Relaxed point defects in Ti4AlC3 (P63/mmc)

Each is one defect in a periodic cell, named by the atoms that it adds and removes. Nearby atoms may have rearranged, and its site needn't be the most stable one. Unless it was free, the lattice is the bulk crystal's, which may come from another functional.

One interstitial He atom (Al14C42HeTi56), relaxed in r2SCAN with the lattice free:
113
Lattice="6.1557 5.331 0 1.5389 -7.9965 0 0 0 -23.5915" pbc="T T T"
Ti 1.542 -6.221 -22.403
Ti 3.079 -3.555 -22.402
Ti 6.156 -3.554 -22.403
Ti 1.539 -0.892 -22.403
Ti 4.619 -0.892 -22.408
Ti 3.076 1.775 -22.408
Ti 6.158 1.778 -22.408
C 1.544 -4.444 -21.067
C 4.616 -4.441 -21.067
C 3.077 -1.782 -21.067
C 4.618 0.887 -21.073
C 6.167 -1.783 -21.049
C 1.531 0.881 -21.049
C 6.156 3.564 -21.049
Ti 3.084 -5.328 -19.992
Ti 1.542 -2.673 -19.992
Ti 4.611 -2.665 -19.992
Ti 0.001 -0.001 -19.99
Ti 3.092 -0.012 -20.012
Ti 6.159 0.015 -20.012
Ti 4.603 2.658 -20.012
Al 1.497 -5.666 -17.695
Al 5.698 -3.87 -17.695
Al 3.079 -3.555 -17.695
Al 2.042 -1.13 -17.695
Al 4.797 -0.88 -17.695
He 0.001 -0.001 -17.695
Al 2.998 1.615 -17.695
Al 6.058 1.926 -17.695
Ti 3.084 -5.328 -15.399
Ti 1.542 -2.673 -15.399
Ti 4.611 -2.665 -15.399
Ti 0.001 -0.001 -15.401
Ti 3.092 -0.012 -15.379
Ti 6.159 0.015 -15.379
Ti 4.603 2.658 -15.379
C 1.544 -4.444 -14.324
C 4.616 -4.441 -14.324
C 3.077 -1.782 -14.324
C 6.167 -1.783 -14.342
C 1.531 0.881 -14.342
C 4.618 0.887 -14.318
C 6.156 3.564 -14.342
Ti 1.542 -6.221 -12.987
Ti 3.079 -3.555 -12.988
Ti 6.156 -3.554 -12.987
Ti 1.539 -0.892 -12.987
Ti 4.619 -0.892 -12.983
Ti 3.076 1.775 -12.983
Ti 6.158 1.778 -12.983
C 3.078 -5.334 -11.786
C 1.54 -2.665 -11.786
C 4.619 -2.667 -11.786
C 0.001 -0.001 -11.787
C 3.079 -0.002 -11.787
C 6.157 -0.001 -11.787
C 4.617 2.665 -11.787
Ti 1.541 -4.443 -10.588
Ti 4.617 -4.443 -10.588
Ti 3.079 -1.779 -10.588
Ti 6.158 -1.777 -10.589
Ti 1.54 0.886 -10.589
Ti 4.618 0.887 -10.589
Ti 6.155 3.553 -10.589
C 1.54 -6.221 -9.241
C 3.079 -3.555 -9.241
C 6.157 -3.556 -9.241
C 1.54 -0.889 -9.241
C 4.618 -0.89 -9.241
C 3.079 1.775 -9.241
C 6.157 1.776 -9.241
Ti 3.079 -5.333 -8.184
Ti 1.54 -2.667 -8.184
Ti 4.618 -2.667 -8.184
Ti 0.001 -0.001 -8.186
Ti 3.079 -0.002 -8.185
Ti 6.157 -0.001 -8.185
Ti 4.617 2.664 -8.185
Al 1.538 -4.443 -5.9
Al 4.618 -4.446 -5.9
Al 3.08 -1.777 -5.9
Al 6.157 -1.777 -5.9
Al 1.541 0.887 -5.9
Al 4.618 0.887 -5.9
Al 6.156 3.552 -5.9
Ti 3.079 -5.333 -3.615
Ti 1.54 -2.667 -3.615
Ti 4.618 -2.667 -3.615
Ti 0.001 -0.001 -3.614
Ti 3.079 -0.002 -3.615
Ti 6.157 -0.001 -3.615
Ti 4.617 2.664 -3.615
C 1.54 -6.221 -2.558
C 3.079 -3.555 -2.558
C 6.157 -3.556 -2.558
C 1.54 -0.889 -2.558
C 4.618 -0.89 -2.558
C 3.079 1.775 -2.558
C 6.157 1.776 -2.558
Ti 1.541 -4.443 -1.211
Ti 4.617 -4.443 -1.211
Ti 3.079 -1.779 -1.211
Ti 6.158 -1.777 -1.211
Ti 1.54 0.886 -1.211
Ti 4.618 0.887 -1.21
Ti 6.155 3.553 -1.211
C 3.078 -5.334 -0.013
C 1.54 -2.665 -0.013
C 4.619 -2.667 -0.013
C 0.001 -0.001 -0.012
C 3.079 -0.002 -0.012
C 6.157 -0.001 -0.012
C 4.617 2.665 -0.012

One interstitial H atom (Al14C42HTi56), relaxed in r2SCAN with the lattice free:
113
Lattice="6.1477 5.3241 0 1.5369 -7.9861 0 0 0 -23.5852" pbc="T T T"
Ti 1.538 -6.214 -22.385
Ti 3.075 -3.551 -22.387
Ti 6.148 -3.553 -22.387
Ti 1.538 -0.891 -22.385
Ti 4.613 -0.891 -22.387
Ti 3.075 1.772 -22.385
Ti 6.149 1.772 -22.387
C 1.538 -4.44 -21.037
C 4.612 -4.44 -21.037
C 3.075 -1.778 -21.037
C 6.149 -1.777 -21.037
C 1.538 0.885 -21.037
C 4.612 0.884 -21.037
C 6.149 3.547 -21.037
Ti 3.075 -5.327 -19.979
Ti 1.538 -2.665 -19.979
Ti 4.612 -2.665 -19.98
Ti 0.001 -0.003 -19.979
Ti 3.075 -0.003 -19.979
Ti 6.149 -0.003 -19.979
Ti 4.612 2.659 -19.979
Al 1.538 -6.214 -17.694
Al 3.075 -3.552 -17.694
Al 6.149 -3.552 -17.694
Al 1.538 -0.89 -17.694
Al 4.612 -0.89 -17.694
Al 3.075 1.772 -17.694
Al 6.149 1.772 -17.694
Ti 3.075 -5.327 -15.408
Ti 1.538 -2.665 -15.408
Ti 4.612 -2.665 -15.408
Ti 0.001 -0.003 -15.408
Ti 3.075 -0.003 -15.408
Ti 6.149 -0.003 -15.408
Ti 4.612 2.659 -15.408
C 1.538 -4.44 -14.35
C 4.612 -4.44 -14.35
C 3.075 -1.777 -14.35
C 6.149 -1.777 -14.35
C 1.538 0.885 -14.35
C 4.612 0.885 -14.35
C 6.149 3.547 -14.35
Ti 1.538 -6.214 -13.002
Ti 3.075 -3.552 -13.002
Ti 6.149 -3.552 -13.002
Ti 1.538 -0.89 -13.002
Ti 4.612 -0.89 -13.002
Ti 3.075 1.772 -13.002
Ti 6.149 1.772 -13.002
C 3.075 -5.327 -11.803
C 1.538 -2.665 -11.803
C 4.612 -2.665 -11.803
C 0.001 -0.003 -11.803
C 3.075 -0.003 -11.803
C 6.149 -0.003 -11.803
C 4.612 2.659 -11.803
Ti 1.537 -4.439 -10.604
Ti 4.612 -4.44 -10.604
Ti 3.075 -1.778 -10.604
Ti 6.149 -1.777 -10.604
Ti 1.538 0.885 -10.604
Ti 4.612 0.885 -10.604
Ti 6.149 3.546 -10.604
C 1.537 -6.214 -9.255
C 6.146 -3.554 -9.258
C 3.075 -3.549 -9.258
C 1.538 -0.891 -9.255
C 4.615 -0.892 -9.258
C 3.076 1.772 -9.255
C 6.149 1.772 -9.255
Ti 3.075 -5.318 -8.201
Ti 1.538 -2.665 -8.195
Ti 4.612 -2.665 -8.193
Ti 3.083 -0.008 -8.201
Ti 6.149 -0.002 -8.195
Ti 4.613 2.659 -8.195
Ti 6.141 5.317 -8.201
Al 1.538 0.885 -6.059
Al 1.536 -4.434 -5.903
Al 4.617 -4.436 -5.902
Al 3.076 -1.783 -5.902
Al 6.144 -1.775 -5.902
Al 4.618 0.884 -5.903
Al 6.145 3.542 -5.903
H 1.538 0.885 -4.363
Ti 3.075 -5.32 -3.601
Ti 1.538 -2.667 -3.609
Ti 4.612 -2.665 -3.607
Ti 3.081 -0.006 -3.601
Ti 6.147 -0.001 -3.609
Ti 4.614 2.66 -3.609
Ti 6.143 5.318 -3.601
C 1.533 -6.211 -2.542
C 6.143 -3.555 -2.542
C 3.075 -3.546 -2.542
C 1.538 -0.896 -2.542
C 4.617 -0.894 -2.542
C 3.08 1.774 -2.542
C 6.149 1.772 -2.549
Ti 1.538 -4.44 -1.201
Ti 4.613 -4.44 -1.201
Ti 3.074 -1.778 -1.201
Ti 6.149 -1.777 -1.201
Ti 1.538 0.885 -1.19
Ti 4.611 0.885 -1.201
Ti 6.149 3.547 -1.201
C 3.075 -5.328 0.002
C 1.538 -2.666 0.001
C 4.612 -2.665 0.002
C 0.002 -0.003 0.002
C 3.074 -0.002 0.002
C 6.148 -0.002 0.001
C 4.613 2.659 0.001

One interstitial N atom (Al14C42NTi56), relaxed in r2SCAN with the lattice free:
113
Lattice="6.1544 5.3299 0 1.5386 -7.9948 0 0 0 -23.5146" pbc="T T T"
C 3.078 -5.34 -23.493
C 1.541 -2.675 -23.508
C 4.616 -2.678 -23.51
C 3.076 -0.007 -23.51
C 6.159 -0.01 -23.51
C 4.616 2.654 -23.508
C 6.155 5.321 -23.508
Ti 1.549 -6.221 -22.291
Ti 3.08 -3.575 -22.291
Ti 6.151 -3.564 -22.317
Ti 1.542 -0.894 -22.317
Ti 4.617 -0.898 -22.32
Ti 3.067 1.771 -22.291
Ti 6.158 1.763 -22.317
C 3.08 -1.79 -20.979
C 6.157 -1.784 -20.979
C 4.613 0.878 -20.979
C 6.156 3.543 -20.984
C 1.541 -4.452 -20.939
C 4.616 -4.453 -20.939
C 1.539 0.88 -20.939
Ti 1.534 -2.664 -19.923
Ti 4.624 -2.664 -19.92
Ti 3.084 -0.021 -19.92
Ti 6.143 -0.01 -19.92
Ti 4.629 2.654 -19.923
Ti 6.149 5.309 -19.923
Ti 3.078 -5.34 -19.747
Al 1.405 -6.323 -17.638
N 3.078 -5.34 -17.638
Al 6.151 -3.599 -17.638
Al 3.063 -3.399 -17.638
Al 1.51 -0.877 -17.638
Al 4.617 -0.898 -17.638
Al 3.228 1.698 -17.638
Al 6.189 1.781 -17.638
Ti 3.078 -5.34 -15.529
Ti 1.534 -2.664 -15.352
Ti 4.624 -2.664 -15.356
Ti 3.084 -0.021 -15.356
Ti 6.143 -0.009 -15.356
Ti 4.629 2.655 -15.352
Ti 6.149 5.309 -15.352
C 1.541 -4.452 -14.337
C 4.616 -4.453 -14.337
C 3.08 -1.79 -14.296
C 6.157 -1.784 -14.296
C 1.539 0.88 -14.337
C 4.613 0.878 -14.296
C 6.156 3.543 -14.292
Ti 1.549 -6.221 -12.985
Ti 3.08 -3.575 -12.985
Ti 6.151 -3.564 -12.958
Ti 1.542 -0.894 -12.958
Ti 4.617 -0.898 -12.956
Ti 3.067 1.771 -12.985
Ti 6.158 1.763 -12.958
C 3.078 -5.34 -11.782
C 1.541 -2.675 -11.767
C 4.616 -2.678 -11.765
C 3.076 -0.007 -11.765
C 6.159 -0.01 -11.765
C 4.616 2.654 -11.767
C 6.155 5.321 -11.767
Ti 1.541 -4.452 -10.57
Ti 4.616 -4.453 -10.57
Ti 3.079 -1.791 -10.569
Ti 6.159 -1.784 -10.569
Ti 1.539 0.88 -10.57
Ti 4.613 0.88 -10.569
Ti 6.156 3.543 -10.566
C 1.539 -6.228 -9.224
C 3.079 -3.563 -9.224
C 6.156 -3.564 -9.221
C 1.539 -0.898 -9.221
C 4.617 -0.898 -9.221
C 3.078 1.766 -9.224
C 6.156 1.768 -9.221
Ti 3.078 -5.34 -8.166
Ti 1.54 -2.675 -8.164
Ti 4.618 -2.675 -8.165
Ti 0.001 -0.009 -8.164
Ti 3.078 -0.01 -8.165
Ti 6.155 -0.009 -8.165
Ti 4.616 2.655 -8.164
Al 1.54 -4.452 -5.88
Al 4.616 -4.452 -5.88
Al 3.079 -1.787 -5.88
Al 6.155 -1.786 -5.88
Al 1.54 0.879 -5.88
Al 4.616 0.878 -5.88
Al 6.156 3.543 -5.88
Ti 3.078 -5.34 -3.594
Ti 1.54 -2.675 -3.597
Ti 4.618 -2.675 -3.596
Ti 0.001 -0.009 -3.597
Ti 3.078 -0.01 -3.596
Ti 6.155 -0.009 -3.596
Ti 4.616 2.655 -3.597
C 1.539 -6.228 -2.536
C 3.079 -3.563 -2.536
C 6.156 -3.564 -2.54
C 1.539 -0.898 -2.54
C 4.617 -0.898 -2.54
C 3.078 1.766 -2.536
C 6.156 1.768 -2.54
Ti 1.541 -4.452 -1.191
Ti 4.616 -4.453 -1.191
Ti 3.079 -1.791 -1.192
Ti 6.159 -1.784 -1.192
Ti 1.539 0.88 -1.191
Ti 4.613 0.88 -1.192
Ti 6.156 3.543 -1.194

One interstitial B atom (Al14BC42Ti56), relaxed in r2SCAN with the lattice free:
113
Lattice="6.1515 5.3273 0 1.5379 -7.991 0 0 0 -23.4816" pbc="T T T"
Ti 1.543 -6.223 -22.271
Ti 3.081 -3.567 -22.277
Ti 6.161 -3.544 -22.277
Ti 1.541 -0.885 -22.271
Ti 4.602 -0.888 -22.277
Ti 3.071 1.772 -22.271
Ti 6.153 1.773 -22.299
C 1.546 -4.461 -20.946
C 4.611 -4.448 -20.939
C 3.074 -1.772 -20.939
C 6.16 -1.779 -20.939
C 1.539 0.885 -20.938
C 4.595 0.889 -20.946
C 6.166 3.564 -20.946
Ti 1.544 -2.703 -19.913
Ti 4.615 -2.667 -19.894
Ti 6.119 0.011 -19.913
Ti 4.644 2.683 -19.913
Ti 3.084 -5.367 -19.812
Ti 0.03 0.022 -19.812
Ti 3.041 0.009 -19.812
Al 1.273 -6.01 -17.629
Al 6.056 -3.562 -17.629
Al 3.118 -3.467 -17.629
Al 1.491 -1.225 -17.629
Al 4.67 -0.97 -17.629
B 1.539 0.885 -17.629
Al 6.153 1.773 -17.629
Al 3.39 1.899 -17.629
Ti 3.084 -5.367 -15.445
Ti 4.615 -2.666 -15.363
Ti 0.03 0.022 -15.445
Ti 3.041 0.009 -15.445
Ti 1.544 -2.703 -15.344
Ti 6.119 0.011 -15.344
Ti 4.644 2.683 -15.344
C 1.546 -4.461 -14.312
C 4.611 -4.448 -14.319
C 3.074 -1.772 -14.319
C 6.16 -1.779 -14.319
C 1.539 0.885 -14.32
C 4.595 0.889 -14.312
C 6.166 3.564 -14.312
Ti 1.543 -6.223 -12.986
Ti 3.081 -3.567 -12.98
Ti 6.161 -3.544 -12.98
Ti 1.541 -0.885 -12.986
Ti 4.602 -0.888 -12.98
Ti 3.071 1.772 -12.986
Ti 6.153 1.773 -12.958
C 3.077 -5.331 -11.777
C 1.539 -2.666 -11.774
C 4.615 -2.666 -11.775
C 0.002 -0.003 -11.777
C 3.077 -0.002 -11.777
C 6.153 -0.003 -11.774
C 4.614 2.661 -11.774
Ti 1.541 -4.445 -10.576
Ti 4.617 -4.443 -10.58
Ti 3.075 -1.781 -10.58
Ti 6.152 -1.776 -10.58
Ti 1.539 0.885 -10.577
Ti 4.611 0.885 -10.576
Ti 6.154 3.552 -10.576
C 1.539 -6.217 -9.23
C 3.076 -3.555 -9.229
C 6.153 -3.555 -9.229
C 1.538 -0.891 -9.23
C 4.615 -0.89 -9.229
C 3.077 1.772 -9.23
C 6.153 1.773 -9.226
Ti 3.078 -5.331 -8.17
Ti 1.54 -2.667 -8.171
Ti 4.615 -2.666 -8.171
Ti 0.001 -0.002 -8.17
Ti 3.076 -0.004 -8.17
Ti 6.152 -0.004 -8.171
Ti 4.614 2.662 -8.171
Al 1.541 -4.443 -5.888
Al 4.614 -4.441 -5.888
Al 3.079 -1.778 -5.888
Al 6.152 -1.78 -5.888
Al 1.539 0.885 -5.888
Al 4.614 0.884 -5.888
Al 6.152 3.55 -5.888
Ti 3.078 -5.331 -3.605
Ti 1.54 -2.667 -3.605
Ti 4.615 -2.666 -3.604
Ti 0.001 -0.002 -3.605
Ti 3.076 -0.004 -3.605
Ti 6.152 -0.004 -3.605
Ti 4.614 2.662 -3.605
C 1.539 -6.217 -2.546
C 3.076 -3.555 -2.547
C 6.153 -3.555 -2.547
C 1.538 -0.891 -2.546
C 4.615 -0.89 -2.547
C 3.077 1.772 -2.546
C 6.153 1.773 -2.55
Ti 1.541 -4.445 -1.2
Ti 4.617 -4.443 -1.196
Ti 3.075 -1.781 -1.196
Ti 6.152 -1.776 -1.196
Ti 1.539 0.885 -1.199
Ti 4.611 0.885 -1.2
Ti 6.154 3.552 -1.2
C 3.077 -5.331 0.001
C 1.539 -2.666 -0.002
C 4.615 -2.666 -0.001
C 0.002 -0.003 0.001
C 3.077 -0.002 0.001
C 6.153 -0.003 -0.002
C 4.614 2.661 -0.002

One interstitial S atom (Al14C42STi56), relaxed in r2SCAN with the lattice free:
113
Lattice="6.1657 5.3397 0 1.5414 -8.0095 0 0 0 -23.6273" pbc="T T T"
Ti 3.098 -3.555 -22.465
Ti 4.641 -0.887 -22.467
Ti 3.095 1.785 -22.467
Ti 6.182 1.788 -22.467
Ti 1.56 -6.226 -22.449
Ti 6.18 -3.551 -22.449
Ti 1.554 -0.887 -22.449
C 1.562 -4.447 -21.124
C 4.638 -4.439 -21.124
C 3.093 -1.779 -21.124
C 6.175 -1.77 -21.091
C 1.563 0.897 -21.091
C 4.639 0.895 -21.138
C 6.179 3.558 -21.091
Ti 3.117 -5.316 -20.053
Ti 1.563 -2.691 -20.053
Ti 4.613 -2.657 -20.053
Ti 3.125 0 -20.071
Ti 6.171 0.031 -20.071
Ti 4.621 2.654 -20.071
Ti 0.015 0.005 -20.03
Al 1.512 -5.687 -17.725
Al 5.737 -3.862 -17.725
Al 3.098 -3.555 -17.725
Al 2.044 -1.116 -17.725
Al 4.774 -0.824 -17.725
S 0.015 0.005 -17.725
Al 3.083 1.638 -17.725
Al 6.06 1.871 -17.725
Ti 3.117 -5.316 -15.397
Ti 1.563 -2.691 -15.397
Ti 4.613 -2.657 -15.397
Ti 0.015 0.005 -15.419
Ti 3.125 0 -15.379
Ti 6.171 0.031 -15.379
Ti 4.621 2.654 -15.379
C 6.175 -1.77 -14.359
C 1.563 0.897 -14.359
C 6.179 3.558 -14.359
C 1.562 -4.447 -14.326
C 4.638 -4.439 -14.326
C 3.093 -1.779 -14.326
C 4.639 0.895 -14.311
Ti 1.56 -6.225 -13.001
Ti 3.098 -3.555 -12.985
Ti 6.18 -3.551 -13.001
Ti 1.554 -0.887 -13.001
Ti 4.641 -0.887 -12.983
Ti 3.095 1.785 -12.983
Ti 6.182 1.788 -12.983
C 3.096 -5.337 -11.792
C 1.555 -2.663 -11.792
C 4.642 -2.665 -11.792
C 0.015 0.005 -11.804
C 3.097 0.005 -11.792
C 6.181 0.004 -11.792
C 4.639 2.676 -11.792
Ti 1.557 -4.446 -10.596
Ti 4.64 -4.443 -10.596
Ti 3.096 -1.775 -10.596
Ti 6.182 -1.775 -10.598
Ti 1.556 0.893 -10.598
Ti 4.639 0.895 -10.594
Ti 6.179 3.566 -10.598
C 1.556 -6.225 -9.251
C 6.181 -3.554 -9.251
C 1.556 -0.885 -9.251
C 3.098 -3.555 -9.249
C 4.639 -0.884 -9.249
C 3.098 1.784 -9.249
C 6.18 1.785 -9.249
Ti 3.098 -5.335 -8.195
Ti 1.556 -2.665 -8.195
Ti 4.639 -2.664 -8.195
Ti 0.015 0.005 -8.197
Ti 3.097 0.005 -8.194
Ti 6.181 0.005 -8.194
Ti 4.639 2.675 -8.194
Al 1.556 -4.445 -5.911
Al 4.64 -4.445 -5.911
Al 3.097 -1.774 -5.911
Al 6.181 -1.776 -5.911
Al 1.555 0.895 -5.911
Al 4.639 0.895 -5.911
Al 6.181 3.566 -5.911
Ti 3.098 -5.335 -3.627
Ti 1.556 -2.665 -3.627
Ti 4.639 -2.664 -3.627
Ti 0.015 0.005 -3.625
Ti 3.097 0.005 -3.628
Ti 6.181 0.005 -3.628
Ti 4.639 2.675 -3.628
C 1.556 -6.225 -2.572
C 3.098 -3.555 -2.573
C 6.181 -3.554 -2.572
C 1.556 -0.885 -2.572
C 4.639 -0.884 -2.574
C 3.098 1.785 -2.574
C 6.18 1.785 -2.574
Ti 1.557 -4.446 -1.227
Ti 4.64 -4.443 -1.227
Ti 3.096 -1.775 -1.227
Ti 6.182 -1.775 -1.225
Ti 1.556 0.893 -1.225
Ti 4.639 0.895 -1.229
Ti 6.179 3.566 -1.225
C 3.096 -5.337 -0.03
C 1.555 -2.663 -0.03
C 4.642 -2.665 -0.03
C 0.015 0.005 -0.019
C 3.097 0.005 -0.03
C 6.181 0.004 -0.03
C 4.639 2.676 -0.03

One interstitial Fe atom (Al14C42FeTi56, net moment 2 μB), relaxed in r2SCAN with the lattice free:
113
Lattice="6.1653 5.3321 0 1.5408 -7.9976 0 0 0 -23.5857" pbc="T T T"
C 1.559 -2.687 -23.581
C 4.641 -2.689 -23.583
C 3.1 -0.023 -23.583
C 6.183 -0.021 -23.581
C 4.64 2.646 -23.582
Ti 1.56 -6.243 -22.386
Ti 3.098 -3.577 -22.385
Ti 6.181 -3.575 -22.386
Ti 1.56 -0.909 -22.384
Ti 4.643 -0.911 -22.384
Ti 3.1 1.755 -22.387
Ti 6.182 1.755 -22.384
C 1.559 -4.465 -21.038
C 4.641 -4.465 -21.037
C 3.1 -1.799 -21.037
C 6.182 -1.799 -21.038
C 1.559 0.866 -21.038
C 4.641 0.867 -21.037
C 6.183 3.533 -21.036
Ti 3.1 -5.354 -19.982
Ti 1.558 -2.688 -19.981
Ti 4.641 -2.687 -19.982
Ti 0.018 -0.021 -19.982
Ti 3.101 -0.021 -19.981
Ti 6.183 -0.022 -19.982
Ti 4.641 2.645 -19.983
Al 1.559 -6.241 -17.698
Al 3.1 -3.576 -17.698
Al 6.182 -3.575 -17.698
Al 1.559 -0.908 -17.698
Al 4.641 -0.909 -17.698
Al 3.1 1.757 -17.698
Al 6.183 1.757 -17.698
Ti 3.1 -5.354 -15.413
Ti 1.558 -2.688 -15.414
Ti 4.641 -2.687 -15.414
Ti 0.018 -0.021 -15.413
Ti 3.101 -0.021 -15.414
Ti 6.183 -0.022 -15.414
Ti 4.641 2.645 -15.413
C 1.559 -4.465 -14.358
C 4.641 -4.465 -14.358
C 3.1 -1.799 -14.358
C 6.182 -1.799 -14.357
C 1.559 0.866 -14.357
C 4.641 0.867 -14.358
C 6.183 3.533 -14.359
Ti 1.56 -6.243 -13.01
Ti 3.098 -3.577 -13.011
Ti 6.181 -3.575 -13.01
Ti 1.56 -0.909 -13.011
Ti 4.643 -0.911 -13.011
Ti 3.1 1.755 -13.009
Ti 6.182 1.755 -13.011
C 3.1 -5.354 -11.812
C 1.559 -2.687 -11.815
C 4.641 -2.689 -11.813
C 0.02 -0.022 -11.812
C 3.1 -0.023 -11.813
C 6.183 -0.021 -11.814
C 4.64 2.646 -11.814
Ti 1.556 -4.473 -10.615
Ti 4.633 -4.466 -10.614
Ti 3.101 -1.8 -10.617
Ti 6.186 -1.795 -10.608
Ti 1.567 0.866 -10.604
Ti 4.642 0.865 -10.612
Ti 6.181 3.537 -10.625
C 1.56 -6.239 -9.27
C 3.088 -3.584 -9.264
C 6.18 -3.562 -9.266
C 1.577 -0.91 -9.267
C 4.653 -0.917 -9.28
C 3.096 1.751 -9.26
C 6.168 1.755 -9.287
Ti 3.088 -5.36 -8.186
Ti 1.516 -2.694 -8.247
Ti 4.624 -2.692 -8.216
Ti 0.042 -0.018 -8.205
Ti 3.151 -0.046 -8.189
Ti 6.189 -0.021 -8.185
Ti 4.633 2.667 -8.237
Al 1.543 -4.37 -5.905
Al 4.638 -4.38 -5.905
Al 2.635 -1.88 -5.905
Fe 7.259 -1.536 -5.905
Al 5.006 -1.276 -5.905
Al 1.89 0.896 -5.905
Al 4.704 1.25 -5.905
Al 6.047 3.706 -5.905
Ti 3.088 -5.36 -3.624
Ti 1.516 -2.694 -3.563
Ti 4.624 -2.692 -3.593
Ti 0.042 -0.018 -3.605
Ti 3.151 -0.046 -3.621
Ti 6.189 -0.021 -3.624
Ti 4.633 2.667 -3.573
C 1.56 -6.239 -2.54
C 3.088 -3.584 -2.546
C 6.18 -3.562 -2.543
C 1.577 -0.91 -2.542
C 4.653 -0.917 -2.53
C 3.096 1.751 -2.549
C 6.168 1.755 -2.523
Ti 1.556 -4.473 -1.195
Ti 4.633 -4.466 -1.196
Ti 3.101 -1.8 -1.192
Ti 6.186 -1.795 -1.202
Ti 1.567 0.866 -1.205
Ti 4.642 0.865 -1.197
Ti 6.181 3.537 -1.185
C 3.1 -5.354 0.002
C 0.02 -0.022 0.002
